Relaxed structures from a DFT study of the reaction O-H* + In(NMe2)3 → O-In(NMe2)2* + HNMe2 (first ligand exchange) on hydroxylated wurtzite ZnO(0001), with 5.6 bridging OH per nm²

They can include metastable forms and reference structures, such as a clean host or a free molecule. Learned potentials proposed many of the starting structures, and made any amorphous part.

A slab (C6H30InN3O54Zn48), relaxed in r2SCAN+rVV10 with the first 54 atoms held:
142
Lattice="11.174 0 0 -5.587 9.677 0 0 0 30" pbc="T T F"
H 0.863 1.576 6
H 6.45 1.576 6
H 0.863 4.802 6
H 6.45 4.801 6
H 0.863 8.027 6
H 6.45 8.027 6
O 0.86 1.577 6.964
O 6.447 1.577 6.964
O 3.672 3.197 6.997
O 9.259 3.197 6.997
O 0.86 4.803 6.964
O 6.447 4.803 6.964
O -1.915 6.423 6.997
O 3.672 6.423 6.997
O 0.86 8.028 6.964
O 6.447 8.029 6.964
O -1.915 9.648 6.997
O 3.672 9.649 6.997
Zn 4.475 1.585 7.592
Zn 10.062 1.585 7.592
Zn 1.898 3.19 7.625
Zn 7.486 3.19 7.625
Zn -1.112 4.81 7.592
Zn 4.475 4.81 7.592
Zn -3.689 6.416 7.625
Zn 1.899 6.416 7.625
Zn -1.112 8.036 7.592
Zn 4.475 8.036 7.592
Zn -3.689 9.642 7.625
Zn 1.898 9.642 7.625
O 4.606 1.587 9.586
O 10.193 1.587 9.586
O 1.751 3.179 9.559
O 7.339 3.179 9.559
O -0.981 4.812 9.586
O 4.606 4.812 9.586
O 1.752 6.405 9.559
O 7.339 6.405 9.559
O -0.981 8.038 9.586
O 4.606 8.038 9.586
O -3.836 9.63 9.559
O 1.751 9.63 9.559
Zn 3.638 3.2 10.166
Zn 9.225 3.2 10.166
Zn -1.949 6.425 10.166
Zn 3.638 6.425 10.166
Zn -1.949 9.651 10.166
Zn 3.638 9.651 10.166
Zn 0.864 1.565 10.272
Zn 6.451 1.565 10.272
Zn 0.864 4.791 10.272
Zn 6.451 4.79 10.272
Zn 0.864 8.016 10.272
Zn 6.451 8.016 10.272
O 3.6 3.16 12.113
O 9.184 3.209 12.123
O 3.586 6.427 12.145
O -1.978 6.456 12.146
O -2.011 9.6 12.14
O 3.604 9.617 12.139
O 0.872 1.566 12.213
O 6.49 1.6 12.229
O 0.905 4.782 12.23
O 6.462 4.832 12.225
O 6.433 8.03 12.202
O 0.874 8.028 12.255
Zn 4.556 1.539 12.651
Zn 10.138 1.574 12.675
Zn -1.018 4.827 12.657
Zn 4.536 4.792 12.66
Zn -1.019 8.046 12.825
Zn 4.569 8.017 12.811
Zn 1.801 3.147 12.92
Zn 7.381 3.233 12.902
Zn 1.78 6.405 12.943
Zn 7.366 6.469 12.92
Zn -3.844 9.615 12.947
Zn 1.798 9.65 12.921
O 4.591 1.467 14.57
O 10.074 1.612 14.596
O 4.493 4.698 14.585
O -1.007 4.841 14.586
O 4.568 7.977 14.742
O -0.974 8.055 14.803
O 7.394 0.062 14.93
O 1.846 3.087 14.914
O 7.395 3.333 14.94
O 7.369 6.483 14.891
O -3.894 9.618 14.9
O 1.758 6.34 14.978
Zn 3.752 3.067 15.333
Zn -1.853 3.239 15.289
Zn -1.923 6.407 15.309
Zn 3.693 6.351 15.337
Zn 3.744 9.627 15.327
Zn -2.014 9.658 15.327
Zn 6.358 1.703 15.357
Zn 0.753 4.671 15.417
Zn 6.267 4.946 15.363
Zn 0.657 1.531 15.543
Zn 0.861 8.063 15.564
Zn 6.421 8.035 15.986
O 10.796 0.075 16.724
O -0.261 3.275 16.664
O 5.145 6.13 16.699
O 5.145 2.651 16.793
O -1.085 6.211 17.104
O 3.8 0.312 17.259
H 4.365 1.103 17.352
H 5.427 3.276 17.468
H -0.259 3.226 17.625
H -1.358 5.411 17.562
H 5.004 5.965 17.633
N 0.862 8.26 17.553
H 10.657 0.194 17.666
H 6.442 0.698 17.654
H 7.572 5.662 17.72
H 2.467 9.642 17.799
H 1.246 6.208 17.856
N -3.616 7.782 17.851
H 2.688 7.249 17.958
In -1.337 8.11 18.122
C 1.402 9.52 18.059
C 1.613 7.177 18.197
H 1.606 0.079 18.503
C 7.393 6.452 18.454
C -4.147 8.734 18.841
H 6.382 6.315 18.862
H 5.949 8.57 19.005
H 1.323 9.565 19.155
H -3.102 6.298 19.307
H 1.512 7.225 19.29
H -3.661 8.612 19.819
N -1.025 8.075 20.175
H -0.681 6.01 20.287
H 4.172 0.444 20.413
C -0.949 6.855 20.931
C -1.332 9.207 21.009
H -1.894 6.59 21.445
H -2.28 9.098 21.571
H -0.177 6.916 21.718
H -0.544 9.375 21.764

A slab (C6H30InN3O54Zn48), relaxed in r2SCAN+rVV10 with the first 54 atoms held:
142
Lattice="11.174 0 0 -5.587 9.677 0 0 0 30" pbc="T T F"
H 0.863 1.576 6
H 6.45 1.576 6
H 0.863 4.802 6
H 6.45 4.801 6
H 0.863 8.027 6
H 6.45 8.027 6
O 0.86 1.577 6.964
O 6.447 1.577 6.964
O 3.672 3.197 6.997
O 9.259 3.197 6.997
O 0.86 4.803 6.964
O 6.447 4.803 6.964
O -1.915 6.423 6.997
O 3.672 6.423 6.997
O 0.86 8.028 6.964
O 6.447 8.029 6.964
O -1.915 9.648 6.997
O 3.672 9.649 6.997
Zn 4.475 1.585 7.592
Zn 10.062 1.585 7.592
Zn 1.898 3.19 7.625
Zn 7.486 3.19 7.625
Zn -1.112 4.81 7.592
Zn 4.475 4.81 7.592
Zn -3.689 6.416 7.625
Zn 1.899 6.416 7.625
Zn -1.112 8.036 7.592
Zn 4.475 8.036 7.592
Zn -3.689 9.642 7.625
Zn 1.898 9.642 7.625
O 4.606 1.587 9.586
O 10.193 1.587 9.586
O 1.751 3.179 9.559
O 7.339 3.179 9.559
O -0.981 4.812 9.586
O 4.606 4.812 9.586
O 1.752 6.405 9.559
O 7.339 6.405 9.559
O -0.981 8.038 9.586
O 4.606 8.038 9.586
O -3.836 9.63 9.559
O 1.751 9.63 9.559
Zn 3.638 3.2 10.166
Zn 9.225 3.2 10.166
Zn -1.949 6.425 10.166
Zn 3.638 6.425 10.166
Zn -1.949 9.651 10.166
Zn 3.638 9.651 10.166
Zn 0.864 1.565 10.272
Zn 6.451 1.565 10.272
Zn 0.864 4.791 10.272
Zn 6.451 4.79 10.272
Zn 0.864 8.016 10.272
Zn 6.451 8.016 10.272
O 9.171 0 12.138
O 3.582 3.197 12.117
O 9.168 3.214 12.133
O 3.574 6.431 12.13
O -1.998 6.464 12.129
O -1.954 9.608 12.134
O 0.883 1.542 12.239
O 6.49 1.579 12.223
O 0.881 4.781 12.238
O 6.459 4.777 12.217
O 0.899 8.033 12.238
O 6.437 8.017 12.212
Zn 4.573 1.582 12.648
Zn 10.134 1.609 12.703
Zn -1.05 4.837 12.669
Zn 4.55 4.816 12.679
Zn 4.531 8.051 12.694
Zn -0.987 8.017 12.802
Zn 1.791 3.158 12.913
Zn 7.35 6.4 12.899
Zn -3.766 9.587 12.891
Zn 7.365 3.186 12.981
Zn 1.769 6.414 12.956
Zn 1.778 9.65 12.982
O 4.527 1.627 14.554
O 4.489 4.838 14.601
O -1.069 4.92 14.59
O 4.477 8.096 14.627
O 10.153 1.694 14.652
O -0.916 7.992 14.757
O 7.302 6.407 14.859
O -3.709 9.523 14.885
O 7.4 0.025 14.982
O 1.782 3.085 14.963
O 7.384 3.214 14.981
O 1.755 6.341 14.959
Zn 9.305 0.066 15.334
Zn 3.716 3.208 15.312
Zn -1.993 6.482 15.338
Zn 3.687 6.452 15.305
Zn -1.796 9.663 15.323
Zn 0.784 1.417 15.373
Zn -1.88 3.306 15.358
Zn 0.708 4.706 15.367
Zn 6.25 7.997 15.533
Zn 6.226 1.634 15.612
Zn 6.238 4.833 15.575
Zn 0.831 8.092 15.73
O 10.951 0.095 16.655
O 5.194 0.217 16.724
O 5.241 3.295 16.693
O 5.298 6.49 16.677
O -0.541 3.835 16.841
H -1.351 5.357 17.345
O -1.734 6.263 17.303
H 2.877 6.259 17.535
H 10.931 0.119 17.616
H 4.831 0.281 17.644
H 5.125 3.245 17.645
H -0.261 3.25 17.552
H 5.234 6.506 17.636
H -3.141 8.929 17.553
H 1.273 5.499 17.656
N 1.237 7.618 17.708
H 3.066 8.692 17.827
C 1.885 6.337 18.005
H 1.597 9.656 18.102
C 2.062 8.687 18.284
H 2.136 0.684 18.544
C -3.068 9.327 18.572
In -0.728 7.456 18.698
N -1.692 9.304 19.033
H 2.032 6.202 19.085
H -3.762 8.741 19.201
H 2.208 8.557 19.367
H -1.325 4.551 19.526
H 0.373 4.37 20.026
C -0.596 4.845 20.287
C 3.984 0.125 20.396
N -0.528 6.279 20.404
H 3.548 1.132 20.461
H 5.03 0.201 20.706
H -2.127 9.172 21.134
H -0.914 4.391 21.239
H 1.419 6.316 21.305
C 0.381 6.675 21.452
H 0.422 7.764 21.548
H 0.055 6.276 22.426

A slab (C6H30InN3O54Zn48), relaxed in r2SCAN+rVV10 with the first 54 atoms held:
142
Lattice="11.174 0 0 -5.587 9.677 0 0 0 30" pbc="T T F"
H 0.863 1.576 6
H 6.45 1.576 6
H 0.863 4.802 6
H 6.45 4.801 6
H 0.863 8.027 6
H 6.45 8.027 6
O 0.86 1.577 6.964
O 6.447 1.577 6.964
O 3.672 3.197 6.997
O 9.259 3.197 6.997
O 0.86 4.803 6.964
O 6.447 4.803 6.964
O -1.915 6.423 6.997
O 3.672 6.423 6.997
O 0.86 8.028 6.964
O 6.447 8.029 6.964
O -1.915 9.648 6.997
O 3.672 9.649 6.997
Zn 4.475 1.585 7.592
Zn 10.062 1.585 7.592
Zn 1.898 3.19 7.625
Zn 7.486 3.19 7.625
Zn -1.112 4.81 7.592
Zn 4.475 4.81 7.592
Zn -3.689 6.416 7.625
Zn 1.899 6.416 7.625
Zn -1.112 8.036 7.592
Zn 4.475 8.036 7.592
Zn -3.689 9.642 7.625
Zn 1.898 9.642 7.625
O 4.606 1.587 9.586
O 10.193 1.587 9.586
O 1.751 3.179 9.559
O 7.339 3.179 9.559
O -0.981 4.812 9.586
O 4.606 4.812 9.586
O 1.752 6.405 9.559
O 7.339 6.405 9.559
O -0.981 8.038 9.586
O 4.606 8.038 9.586
O -3.836 9.63 9.559
O 1.751 9.63 9.559
Zn 3.638 3.2 10.166
Zn 9.225 3.2 10.166
Zn -1.949 6.425 10.166
Zn 3.638 6.425 10.166
Zn -1.949 9.651 10.166
Zn 3.638 9.651 10.166
Zn 0.864 1.565 10.272
Zn 6.451 1.565 10.272
Zn 0.864 4.791 10.272
Zn 6.451 4.79 10.272
Zn 0.864 8.016 10.272
Zn 6.451 8.016 10.272
O 3.581 3.173 12.132
O 9.169 3.19 12.118
O 3.584 6.386 12.139
O -1.954 6.455 12.134
O -1.996 9.601 12.128
O 3.573 9.632 12.132
O 0.871 1.601 12.217
O 6.471 1.594 12.238
O 0.903 4.797 12.224
O 6.47 4.833 12.239
O 0.899 8.019 12.237
O 6.437 8.035 12.211
Zn -1.014 4.805 12.649
Zn 4.539 1.552 12.668
Zn 10.136 1.571 12.68
Zn 4.546 4.778 12.705
Zn 4.53 8.013 12.694
Zn -0.986 8.047 12.801
Zn 7.377 3.217 12.915
Zn 7.407 6.464 12.89
Zn -3.824 9.653 12.892
Zn 1.778 3.19 12.982
Zn 1.778 6.404 12.984
Zn 1.767 9.638 12.96
O 4.522 1.47 14.589
O 10.075 1.547 14.603
O -1.06 4.759 14.554
O 4.479 7.965 14.628
O 4.566 4.69 14.653
O -0.916 8.072 14.755
O -3.872 9.651 14.85
O -3.71 6.532 14.883
O 7.34 0.032 14.965
O 1.798 3.165 14.982
O 7.369 3.293 14.965
O 1.815 6.355 14.985
Zn 9.303 3.179 15.313
Zn 3.72 6.318 15.335
Zn -1.798 6.402 15.318
Zn -1.994 9.585 15.329
Zn 3.689 9.609 15.302
Zn 6.297 1.671 15.374
Zn 3.709 3.079 15.363
Zn 6.37 4.961 15.376
Zn 6.254 8.062 15.528
Zn 0.653 1.548 15.574
Zn 0.641 4.747 15.61
Zn 0.824 7.958 15.745
O -0.347 3.095 16.693
O -0.388 6.179 16.716
O 5.366 6.289 16.656
O 5.314 9.574 16.673
O 5.049 2.545 16.844
O 3.842 0.142 17.289
H 4.232 1.047 17.329
H 8.526 0.038 17.508
H -3.114 7.181 17.53
H 6.961 0.879 17.648
H 5.325 3.1 17.58
H -0.47 3.156 17.644
H -0.739 6.145 17.641
H 5.346 6.261 17.617
H 5.249 9.56 17.632
N 1.244 8.442 17.734
H 3.033 7.3 17.821
C 7.541 0.021 17.998
H 1.537 6.392 18.136
C 2.041 7.345 18.3
H 7.816 5.677 18.429
C -3.039 6.729 18.526
In -0.716 8.666 18.697
N -1.681 6.811 19.027
H 7.711 0.173 19.073
H -3.784 7.235 19.168
H 2.218 7.475 19.378
H 3.507 1.487 19.78
N 5.184 0.327 20.266
H -1.932 5.247 20.415
C -1.598 6.295 20.381
C 4.059 1.146 20.66
H -0.566 6.324 20.74
H -2.219 6.851 21.104
H 1.185 8.926 21.124
H 4.403 2.042 21.202
H 3.341 0.635 21.329
C 0.337 9.551 21.422
H 6.334 0.73 21.983
H -0.266 8.966 22.142

A slab (C6H30InN3O54Zn48), relaxed in r2SCAN+rVV10 with the first 54 atoms held:
142
Lattice="11.174 0 0 -5.587 9.677 0 0 0 30" pbc="T T F"
H 0.863 1.576 6
H 6.45 1.576 6
H 0.863 4.802 6
H 6.45 4.802 6
H 0.863 8.027 6
H 6.45 8.027 6
O 0.86 1.577 6.964
O 6.447 1.577 6.964
O 3.672 3.197 6.997
O 9.259 3.197 6.997
O 0.86 4.803 6.964
O 6.447 4.803 6.964
O -1.915 6.423 6.997
O 3.672 6.423 6.997
O 0.86 8.028 6.964
O 6.447 8.029 6.964
O -1.915 9.648 6.997
O 3.672 9.648 6.997
Zn 4.475 1.585 7.592
Zn 10.062 1.585 7.592
Zn 1.898 3.19 7.626
Zn 7.486 3.19 7.626
Zn -1.112 4.81 7.592
Zn 4.475 4.81 7.592
Zn -3.688 6.416 7.626
Zn 1.898 6.416 7.626
Zn -1.112 8.036 7.592
Zn 4.475 8.036 7.592
Zn -3.688 9.642 7.626
Zn 1.898 9.642 7.626
O 4.606 1.587 9.586
O 10.193 1.587 9.586
O 1.752 3.179 9.559
O 7.339 3.179 9.559
O -0.981 4.812 9.586
O 4.606 4.812 9.586
O 1.752 6.405 9.559
O 7.339 6.405 9.559
O -0.981 8.038 9.586
O 4.606 8.038 9.586
O -3.836 9.63 9.559
O 1.752 9.63 9.559
Zn 3.638 3.2 10.166
Zn 9.225 3.2 10.166
Zn -1.949 6.425 10.166
Zn 3.638 6.425 10.166
Zn -1.949 9.651 10.166
Zn 3.638 9.651 10.166
Zn 0.864 1.565 10.272
Zn 6.451 1.565 10.272
Zn 0.864 4.791 10.272
Zn 6.451 4.79 10.272
Zn 0.864 8.016 10.272
Zn 6.451 8.016 10.272
O 9.222 0.008 12.126
O 3.577 3.18 12.134
O 9.183 3.229 12.139
O -1.978 6.368 12.134
O 3.582 6.438 12.138
O -1.969 9.601 12.128
O 0.895 1.553 12.247
O 6.451 1.581 12.202
O 6.42 4.801 12.201
O 6.466 8.018 12.211
O 0.888 8.052 12.24
O 0.885 4.802 12.259
Zn 4.549 1.563 12.692
Zn 10.151 1.634 12.727
Zn 4.529 4.805 12.704
Zn -1.033 7.979 12.715
Zn 4.563 8.049 12.695
Zn -1.016 4.795 12.834
Zn 7.409 0.01 12.883
Zn 7.348 3.201 12.896
Zn 1.778 6.432 12.94
Zn 7.365 6.39 12.889
Zn -3.771 9.598 12.914
Zn 1.781 3.177 12.953
O 4.495 1.511 14.615
O 4.423 4.807 14.636
O 4.541 8.102 14.627
O -1.003 1.74 14.67
O -1.025 7.861 14.655
O 7.252 3.21 14.836
O -0.959 4.776 14.795
O 7.315 6.362 14.835
O 7.492 0.101 14.865
O -3.711 9.516 14.917
O 1.779 3.115 14.989
O 1.781 6.53 14.975
Zn 9.377 0.077 15.33
Zn 3.719 3.136 15.333
Zn 3.727 6.481 15.315
Zn 0.789 8.215 15.349
Zn 0.795 1.432 15.395
Zn 9.14 3.226 15.432
Zn -1.989 6.356 15.413
Zn -1.802 9.53 15.362
Zn 6.226 4.8 15.53
Zn 6.306 7.96 15.542
Zn 6.256 1.597 15.551
Zn 0.834 4.831 15.563
O -0.181 9.533 16.603
O 10.962 0.104 16.671
O 5.277 3.148 16.703
O 5.328 6.451 16.665
O 8.9 3.457 17.336
H -2.306 5.095 17.395
O -2.074 6.073 17.363
H 3.167 4.753 17.508
H -0.167 9.038 17.49
H 10.842 0.282 17.609
H 5.129 3.072 17.65
H 8.035 3.132 17.605
N 1.038 4.86 17.591
H 2.493 6.392 17.615
H 5.288 6.456 17.625
H 1.711 2.847 17.661
H -0.06 3.069 17.828
C 2.366 5.361 17.96
C 0.918 3.477 18.095
In -0.458 6.077 18.684
N -0.062 8.162 18.886
H 2.045 8.152 18.926
H 2.525 5.343 19.049
H 1.017 3.442 19.187
H -2.126 8.476 19.153
H 6.891 0.032 19.306
H 4.469 0.225 19.448
C 1.203 8.621 19.44
C -1.175 8.811 19.578
H -1.594 3.396 19.723
N -0.657 5.106 20.501
H 1.312 8.42 20.517
C -1.531 3.965 20.652
H -1.193 8.613 20.66
H 8.612 4.247 20.936
H -1.16 3.295 21.445
H 0.071 6.743 21.599
C -0.601 5.889 21.713
H -1.585 6.28 22.034
H -0.218 5.283 22.549

A slab (C4H23InN2O54Zn48), relaxed in r2SCAN+rVV10 with the first 54 atoms held:
132
Lattice="11.174 0 0 -5.587 9.677 0 0 0 30" pbc="T T F"
H 0.863 1.576 6
H 6.45 1.576 6
H 0.863 4.802 6
H 6.45 4.801 6
H 0.863 8.027 6
H 6.45 8.027 6
O 0.86 1.577 6.964
O 6.447 1.577 6.964
O 3.672 3.197 6.997
O 9.259 3.197 6.997
O 0.86 4.803 6.964
O 6.447 4.803 6.964
O -1.915 6.423 6.997
O 3.672 6.423 6.997
O 0.86 8.028 6.964
O 6.447 8.029 6.964
O -1.915 9.648 6.997
O 3.672 9.649 6.997
Zn 4.475 1.585 7.592
Zn 10.062 1.585 7.592
Zn 1.898 3.19 7.625
Zn 7.486 3.19 7.625
Zn -1.112 4.81 7.592
Zn 4.475 4.81 7.592
Zn -3.689 6.416 7.625
Zn 1.899 6.416 7.625
Zn -1.112 8.036 7.592
Zn 4.475 8.036 7.592
Zn -3.689 9.642 7.625
Zn 1.898 9.642 7.625
O 4.606 1.587 9.586
O 10.193 1.587 9.586
O 1.751 3.179 9.559
O 7.339 3.179 9.559
O -0.981 4.812 9.586
O 4.606 4.812 9.586
O 1.752 6.405 9.559
O 7.339 6.405 9.559
O -0.981 8.038 9.586
O 4.606 8.038 9.586
O -3.836 9.63 9.559
O 1.751 9.63 9.559
Zn 3.638 3.2 10.166
Zn 9.225 3.2 10.166
Zn -1.949 6.425 10.166
Zn 3.638 6.425 10.166
Zn -1.949 9.651 10.166
Zn 3.638 9.651 10.166
Zn 0.864 1.565 10.272
Zn 6.451 1.565 10.272
Zn 0.864 4.791 10.272
Zn 6.451 4.79 10.272
Zn 0.864 8.016 10.272
Zn 6.451 8.016 10.272
O 3.59 3.158 12.145
O 9.183 3.193 12.106
O 3.574 6.399 12.134
O -1.982 6.455 12.133
O -1.991 9.604 12.147
O 3.588 9.641 12.125
O 0.89 1.594 12.218
O 6.448 1.603 12.242
O 0.908 4.788 12.218
O 6.465 4.836 12.218
O 0.893 8.022 12.249
O 6.444 8.023 12.218
Zn -1.015 4.819 12.634
Zn 4.53 1.543 12.734
Zn 10.153 1.582 12.668
Zn 4.55 4.785 12.68
Zn 4.538 8.015 12.691
Zn -1.005 8.026 12.805
Zn 7.386 3.235 12.885
Zn 7.386 6.439 12.942
Zn -3.827 9.64 12.909
Zn 1.782 9.659 12.91
Zn 1.782 3.191 12.993
Zn 1.773 6.389 12.971
O -1.041 4.795 14.529
O 10.112 1.578 14.587
O 4.539 4.733 14.61
O 4.462 7.993 14.624
O 4.523 1.446 14.696
O -0.926 8.025 14.767
O 7.379 0.088 14.922
O 7.422 3.304 14.884
O 7.401 6.467 14.927
O -3.887 9.631 14.88
O 1.808 3.174 14.994
O 1.782 6.351 14.993
Zn 6.342 1.736 15.345
Zn 3.715 3.124 15.346
Zn -1.846 3.212 15.289
Zn 3.709 6.341 15.315
Zn 3.724 9.654 15.3
Zn -1.871 6.356 15.382
Zn -2.005 9.542 15.359
Zn 6.29 4.857 15.539
Zn 6.235 8.023 15.547
Zn 0.892 8.055 15.533
Zn 0.667 1.57 15.563
Zn 0.583 4.795 15.654
O -0.337 3.116 16.679
O 5.345 3.105 16.663
O 5.31 6.361 16.676
O 5.277 9.613 16.697
O -0.715 5.948 16.92
O -1.924 9.141 17.328
H 7.814 0.51 17.566
H 5.268 3.003 17.615
H -0.504 3.382 17.588
H 5.215 6.315 17.631
H 3.199 7.892 17.648
N 1.127 8.363 17.564
H 5.115 9.661 17.643
H 6.041 0.674 17.673
H 2.095 6.506 17.777
H -2.724 9.369 17.81
C 6.896 0.069 17.99
C 2.237 7.552 18.065
In -0.785 7.516 18.168
H 6.978 0.151 19.084
H 2.319 7.599 19.161
H -1.353 5.351 20.218
N -1.213 7.443 20.181
H -1.358 9.528 20.388
H -2.877 6.165 20.616
C -1.778 6.225 20.717
H -2.891 8.681 20.682
C -1.792 8.613 20.8
H -1.555 6.135 21.792
H -1.597 8.614 21.883

A slab (C4H23InN2O54Zn48), relaxed in r2SCAN+rVV10 with the first 54 atoms held:
132
Lattice="11.174 0 0 -5.587 9.677 0 0 0 30" pbc="T T F"
H 0.863 1.576 6
H 6.45 1.576 6
H 0.863 4.802 6
H 6.45 4.801 6
H 0.863 8.027 6
H 6.45 8.027 6
O 0.86 1.577 6.964
O 6.447 1.577 6.964
O 3.672 3.197 6.997
O 9.259 3.197 6.997
O 0.86 4.803 6.964
O 6.447 4.803 6.964
O -1.915 6.423 6.997
O 3.672 6.423 6.997
O 0.86 8.028 6.964
O 6.447 8.029 6.964
O -1.915 9.648 6.997
O 3.672 9.649 6.997
Zn 4.475 1.585 7.592
Zn 10.062 1.585 7.592
Zn 1.898 3.19 7.625
Zn 7.486 3.19 7.625
Zn -1.112 4.81 7.592
Zn 4.475 4.81 7.592
Zn -3.689 6.416 7.625
Zn 1.899 6.416 7.625
Zn -1.112 8.036 7.592
Zn 4.475 8.036 7.592
Zn -3.689 9.642 7.625
Zn 1.898 9.642 7.625
O 4.606 1.587 9.586
O 10.193 1.587 9.586
O 1.751 3.179 9.559
O 7.339 3.179 9.559
O -0.981 4.812 9.586
O 4.606 4.812 9.586
O 1.752 6.405 9.559
O 7.339 6.405 9.559
O -0.981 8.038 9.586
O 4.606 8.038 9.586
O -3.836 9.63 9.559
O 1.751 9.63 9.559
Zn 3.638 3.2 10.166
Zn 9.225 3.2 10.166
Zn -1.949 6.425 10.166
Zn 3.638 6.425 10.166
Zn -1.949 9.651 10.166
Zn 3.638 9.651 10.166
Zn 0.864 1.565 10.272
Zn 6.451 1.565 10.272
Zn 0.864 4.791 10.272
Zn 6.451 4.79 10.272
Zn 0.864 8.016 10.272
Zn 6.451 8.016 10.272
O 3.59 3.157 12.144
O 9.182 3.193 12.106
O 3.574 6.398 12.135
O -1.981 6.455 12.132
O -1.991 9.604 12.146
O 3.588 9.642 12.125
O 0.89 1.594 12.218
O 6.448 1.603 12.242
O 0.908 4.789 12.218
O 6.464 4.835 12.218
O 0.894 8.021 12.249
O 6.442 8.025 12.218
Zn -1.015 4.819 12.632
Zn 4.53 1.543 12.734
Zn 10.153 1.582 12.668
Zn 4.55 4.785 12.681
Zn 4.537 8.015 12.692
Zn -1.005 8.027 12.805
Zn 7.386 3.235 12.886
Zn 7.386 6.439 12.938
Zn -3.826 9.64 12.909
Zn 1.782 9.659 12.911
Zn 1.782 3.19 12.993
Zn 1.773 6.389 12.973
O -1.041 4.796 14.527
O 10.112 1.578 14.587
O 4.541 4.733 14.612
O 4.458 7.993 14.624
O 4.522 1.446 14.696
O -0.925 8.026 14.766
O 7.378 0.088 14.924
O 7.422 3.305 14.885
O 7.4 6.469 14.921
O -3.886 9.631 14.88
O 1.808 3.174 14.993
O 1.781 6.35 14.998
Zn 6.341 1.738 15.347
Zn 3.716 3.124 15.347
Zn -1.845 3.213 15.287
Zn 3.709 6.339 15.315
Zn 3.723 9.655 15.301
Zn -1.873 6.359 15.376
Zn -2.005 9.543 15.365
Zn 6.294 4.861 15.538
Zn 6.234 8.024 15.547
Zn 0.891 8.056 15.534
Zn 0.669 1.569 15.562
Zn 0.58 4.794 15.655
O -0.334 3.12 16.678
O 5.344 3.101 16.664
O 5.316 6.362 16.673
O 5.278 9.614 16.694
O -0.736 5.946 16.922
O -1.908 9.14 17.328
H 7.809 0.516 17.559
H 5.265 2.997 17.617
H -0.502 3.386 17.587
H 5.241 6.322 17.63
H 3.206 7.898 17.634
N 1.131 8.363 17.571
H 5.125 9.658 17.642
H 6.036 0.672 17.677
H 2.106 6.51 17.788
H -2.715 9.317 17.82
C 6.896 0.073 17.99
C 2.249 7.559 18.064
In -0.789 7.513 18.17
H 6.984 0.16 19.083
H 2.347 7.617 19.159
H -1.875 5.416 20.11
N -1.529 7.483 20.094
H -1.131 9.515 20.436
C -1.591 6.219 20.794
C -1.161 8.566 20.979
H -0.64 5.93 21.278
H -0.181 8.429 21.472
H -2.348 6.259 21.593
H -1.903 8.674 21.786

A slab (C4H23InN2O54Zn48), relaxed in r2SCAN+rVV10 with the first 54 atoms held:
132
Lattice="11.174 0 0 -5.587 9.677 0 0 0 30" pbc="T T F"
H 0.863 1.576 6
H 6.45 1.576 6
H 0.863 4.802 6
H 6.45 4.801 6
H 0.863 8.027 6
H 6.45 8.027 6
O 0.86 1.577 6.964
O 6.447 1.577 6.964
O 3.672 3.197 6.997
O 9.259 3.197 6.997
O 0.86 4.803 6.964
O 6.447 4.803 6.964
O -1.915 6.423 6.997
O 3.672 6.423 6.997
O 0.86 8.028 6.964
O 6.447 8.029 6.964
O -1.915 9.648 6.997
O 3.672 9.649 6.997
Zn 4.475 1.585 7.592
Zn 10.062 1.585 7.592
Zn 1.898 3.19 7.625
Zn 7.486 3.19 7.625
Zn -1.112 4.81 7.592
Zn 4.475 4.81 7.592
Zn -3.689 6.416 7.625
Zn 1.899 6.416 7.625
Zn -1.112 8.036 7.592
Zn 4.475 8.036 7.592
Zn -3.689 9.642 7.625
Zn 1.898 9.642 7.625
O 4.606 1.587 9.586
O 10.193 1.587 9.586
O 1.751 3.179 9.559
O 7.339 3.179 9.559
O -0.981 4.812 9.586
O 4.606 4.812 9.586
O 1.752 6.405 9.559
O 7.339 6.405 9.559
O -0.981 8.038 9.586
O 4.606 8.038 9.586
O -3.836 9.63 9.559
O 1.751 9.63 9.559
Zn 3.638 3.2 10.166
Zn 9.225 3.2 10.166
Zn -1.949 6.425 10.166
Zn 3.638 6.425 10.166
Zn -1.949 9.651 10.166
Zn 3.638 9.651 10.166
Zn 0.864 1.565 10.272
Zn 6.451 1.565 10.272
Zn 0.864 4.791 10.272
Zn 6.451 4.79 10.272
Zn 0.864 8.016 10.272
Zn 6.451 8.016 10.272
O 3.589 3.157 12.144
O 9.183 3.195 12.106
O 3.575 6.399 12.135
O -1.98 6.456 12.132
O -1.99 9.603 12.146
O 3.588 9.641 12.126
O 0.888 1.596 12.217
O 6.448 1.602 12.244
O 0.907 4.79 12.219
O 6.466 4.837 12.218
O 0.895 8.021 12.248
O 6.444 8.024 12.217
Zn -1.016 4.82 12.638
Zn 4.53 1.542 12.735
Zn 10.152 1.583 12.667
Zn 4.551 4.785 12.678
Zn 4.54 8.015 12.693
Zn -1.003 8.026 12.804
Zn 7.386 3.235 12.885
Zn 7.388 6.441 12.942
Zn -3.827 9.641 12.904
Zn 1.781 9.657 12.912
Zn 1.781 3.191 12.992
Zn 1.774 6.39 12.972
O -1.044 4.799 14.534
O 10.107 1.58 14.586
O 4.541 4.728 14.61
O 4.468 7.992 14.626
O 4.518 1.444 14.697
O -0.919 8.028 14.764
O 7.377 0.084 14.926
O 7.418 3.303 14.886
O 7.405 6.471 14.925
O -3.888 9.637 14.871
O 1.805 3.175 14.993
O 1.788 6.352 14.995
Zn 6.338 1.733 15.344
Zn 3.712 3.122 15.347
Zn -1.848 3.214 15.289
Zn 3.715 6.339 15.311
Zn 3.724 9.653 15.297
Zn -1.866 6.367 15.386
Zn -2.011 9.537 15.358
Zn 6.293 4.861 15.53
Zn 0.893 8.049 15.544
Zn 0.665 1.569 15.559
Zn 6.245 8.029 15.554
Zn 0.584 4.796 15.654
O -0.339 3.119 16.68
O 5.336 3.09 16.668
O 5.319 6.354 16.675
O 5.277 9.615 16.69
O -0.692 5.969 16.914
O -1.945 9.026 17.292
H 7.826 0.532 17.532
H 5.266 2.998 17.622
H -0.504 3.382 17.59
H 5.226 6.298 17.63
H 3.248 7.914 17.59
N 1.169 8.368 17.588
H 5.136 9.663 17.639
H 6.056 0.67 17.681
H 2.163 6.526 17.811
H -2.527 9.459 17.922
C 6.927 0.084 17.987
C 2.309 7.581 18.06
In -0.734 7.511 18.195
H 7.035 0.19 19.076
H 2.445 7.663 19.149
H -3.178 6.664 19.795
N -1.353 7.636 20.165
C -2.41 6.732 20.571
H -2.064 5.705 20.788
H 0.46 8.417 20.883
C -0.334 7.731 21.189
H 0.138 6.765 21.447
H -2.898 7.101 21.485
H -0.765 8.126 22.122
